Relaxed structures from a DFT study of TiBr4 adsorbed on bare Ir(111)

They can include metastable forms and reference structures, such as a clean host or a free molecule. Learned potentials proposed many of the starting structures, and made any amorphous part.

A slab (Br4Ir64Ti), relaxed in r2SCAN+rVV10 with the first 32 atoms held:
69
Lattice="10.8437 0 0 -5.4218 9.3909 0 0 0 28" pbc="T T F"
Ir 0 1.565 5
Ir 2.711 1.565 5
Ir 5.422 1.565 5
Ir 8.133 1.565 5
Ir -1.355 3.913 5
Ir 1.355 3.913 5
Ir 4.066 3.913 5
Ir 6.777 3.913 5
Ir -2.711 6.261 5
Ir 0 6.261 5
Ir 2.711 6.261 5
Ir 5.422 6.261 5
Ir -4.066 8.608 5
Ir -1.355 8.608 5
Ir 1.355 8.608 5
Ir 4.066 8.608 5
Ir 1.355 0.783 7.213
Ir 4.066 0.783 7.213
Ir 6.777 0.783 7.213
Ir 9.488 0.783 7.213
Ir 0 3.13 7.213
Ir 2.711 3.13 7.213
Ir 5.422 3.13 7.213
Ir 8.133 3.13 7.213
Ir -1.355 5.478 7.213
Ir 1.355 5.478 7.213
Ir 4.066 5.478 7.213
Ir 6.777 5.478 7.213
Ir -2.711 7.826 7.213
Ir 0 7.826 7.213
Ir 2.711 7.826 7.213
Ir 5.422 7.826 7.213
Ir 8.138 0.001 9.38
Ir 1.357 2.349 9.381
Ir 4.076 2.346 9.38
Ir -1.352 2.355 9.392
Ir 6.789 2.364 9.411
Ir -0.012 4.701 9.441
Ir 2.71 4.691 9.385
Ir 5.439 4.688 9.4
Ir -1.349 7.028 9.402
Ir 1.347 7.034 9.398
Ir 4.079 7.033 9.386
Ir 6.78 7.033 9.371
Ir -5.411 9.389 9.388
Ir -2.701 9.381 9.384
Ir 0.001 9.382 9.384
Ir -2.702 4.689 9.451
Ir 0.022 1.532 11.548
Ir 8.137 1.526 11.548
Ir 4.047 3.898 11.549
Ir 5.408 6.291 11.547
Ir 1.374 8.623 11.547
Ir 5.419 1.545 11.551
Ir 2.72 1.561 11.556
Ir 1.399 3.893 11.553
Ir 6.748 3.888 11.639
Ir -2.731 6.304 11.646
Ir 0.038 6.276 11.629
Ir 2.737 6.257 11.553
Ir -4.062 8.607 11.556
Ir -1.364 8.636 11.554
Ir 4.066 8.605 11.559
Ir -1.315 3.864 11.653
Ti -2.358 5.616 13.86
Br -1.085 3.377 14.14
Br 6.41 4.084 14.145
Br 0.014 6.624 14.143
Br -3.292 7.257 15.306

A slab (Br4Ir64Ti), relaxed in rev-vdW-DF2 with the first 32 atoms held:
69
Lattice="10.9141 0 0 -5.4571 9.4519 0 0 0 28.182" pbc="T T F"
Ir 0 1.575 5.033
Ir 2.729 1.575 5.033
Ir 5.457 1.575 5.033
Ir 8.186 1.575 5.033
Ir -1.364 3.938 5.033
Ir 1.364 3.938 5.033
Ir 4.092 3.938 5.033
Ir 6.821 3.938 5.033
Ir -2.729 6.302 5.033
Ir 0 6.302 5.033
Ir 2.729 6.302 5.033
Ir 5.457 6.302 5.033
Ir -4.092 8.664 5.033
Ir -1.364 8.664 5.033
Ir 1.364 8.664 5.033
Ir 4.092 8.664 5.033
Ir 1.364 0.788 7.26
Ir 4.092 0.788 7.26
Ir 6.821 0.788 7.26
Ir 9.55 0.788 7.26
Ir 0 3.15 7.26
Ir 2.729 3.15 7.26
Ir 5.457 3.15 7.26
Ir 8.186 3.15 7.26
Ir -1.364 5.514 7.26
Ir 1.364 5.514 7.26
Ir 4.092 5.514 7.26
Ir 6.821 5.514 7.26
Ir -2.729 7.877 7.26
Ir 0 7.877 7.26
Ir 2.729 7.877 7.26
Ir 5.457 7.877 7.26
Ir -1.361 2.356 9.442
Ir -2.725 4.728 9.446
Ir 0.008 4.731 9.445
Ir 2.736 4.72 9.445
Ir 5.462 4.718 9.44
Ir -4.084 7.091 9.442
Ir -1.352 7.088 9.431
Ir 4.095 7.089 9.443
Ir -5.448 9.447 9.448
Ir 2.74 0.006 9.464
Ir 5.463 0.001 9.51
Ir 4.098 2.34 9.505
Ir 1.382 2.35 9.462
Ir 6.819 2.353 9.456
Ir 1.367 7.099 9.461
Ir 2.712 9.443 9.472
Ir -0.026 1.583 11.626
Ir 8.221 1.59 11.623
Ir -1.36 3.94 11.634
Ir 1.356 3.962 11.63
Ir 4.09 3.981 11.626
Ir 6.84 3.968 11.622
Ir -2.727 6.3 11.633
Ir -0.018 6.276 11.622
Ir 2.751 6.284 11.624
Ir 5.461 6.303 11.633
Ir -4.109 8.637 11.627
Ir 4.116 8.662 11.629
Ir 2.697 1.595 11.706
Ir 5.48 1.621 11.727
Ir -1.394 8.623 11.718
Ir 1.403 8.644 11.716
Ti -0.957 9.324 13.942
Br 2.419 1.41 14.23
Br 5.793 2.109 14.219
Br 1.41 8.294 14.24
Br -1.893 7.722 15.437

A slab (Br4Ir64Ti), relaxed in vdW-DF2 with the first 32 atoms held:
69
Lattice="11.2731 0 0 -5.6365 9.7628 0 0 0 29.1088" pbc="T T F"
Ir 0 1.627 5.198
Ir 2.818 1.627 5.198
Ir 5.637 1.627 5.198
Ir 8.455 1.627 5.198
Ir -1.409 4.068 5.198
Ir 1.409 4.068 5.198
Ir 4.227 4.068 5.198
Ir 7.045 4.068 5.198
Ir -2.818 6.509 5.198
Ir 0 6.509 5.198
Ir 2.818 6.509 5.198
Ir 5.637 6.509 5.198
Ir -4.227 8.949 5.198
Ir -1.409 8.949 5.198
Ir 1.409 8.949 5.198
Ir 4.227 8.949 5.198
Ir 1.409 0.814 7.499
Ir 4.227 0.814 7.499
Ir 7.045 0.814 7.499
Ir 9.864 0.814 7.499
Ir 0 3.254 7.499
Ir 2.818 3.254 7.499
Ir 5.637 3.254 7.499
Ir 8.455 3.254 7.499
Ir -1.409 5.695 7.499
Ir 1.409 5.695 7.499
Ir 4.227 5.695 7.499
Ir 7.045 5.695 7.499
Ir -2.818 8.136 7.499
Ir 0 8.136 7.499
Ir 2.818 8.136 7.499
Ir 5.637 8.136 7.499
Ir 9.863 2.434 9.743
Ir -2.817 4.889 9.749
Ir 0.004 4.893 9.749
Ir 2.823 4.875 9.747
Ir 5.638 4.873 9.742
Ir -4.217 7.328 9.745
Ir -1.399 7.333 9.739
Ir 4.226 7.324 9.745
Ir 2.833 0.004 9.771
Ir 5.634 0 9.832
Ir 1.427 2.427 9.769
Ir 4.225 2.408 9.825
Ir 7.033 2.428 9.768
Ir 1.405 7.337 9.766
Ir -5.627 9.759 9.751
Ir 2.79 9.752 9.785
Ir -0.039 1.64 11.998
Ir 8.492 1.646 11.999
Ir -1.408 4.071 12.011
Ir 1.395 4.099 12.004
Ir 4.223 4.117 12.002
Ir 7.068 4.105 11.997
Ir -2.82 6.512 12.014
Ir -0.026 6.481 11.996
Ir 2.845 6.485 11.997
Ir 5.639 6.51 12.011
Ir -4.246 8.913 12
Ir 4.256 8.948 12.004
Ir 2.771 1.656 12.09
Ir 5.666 1.692 12.11
Ir 1.463 8.919 12.099
Ir -1.439 8.906 12.205
Ti -1.08 9.532 14.478
Br 2.439 1.382 14.724
Br 1.37 8.501 14.735
Br 5.887 2.061 14.761
Br -2.038 7.894 15.987
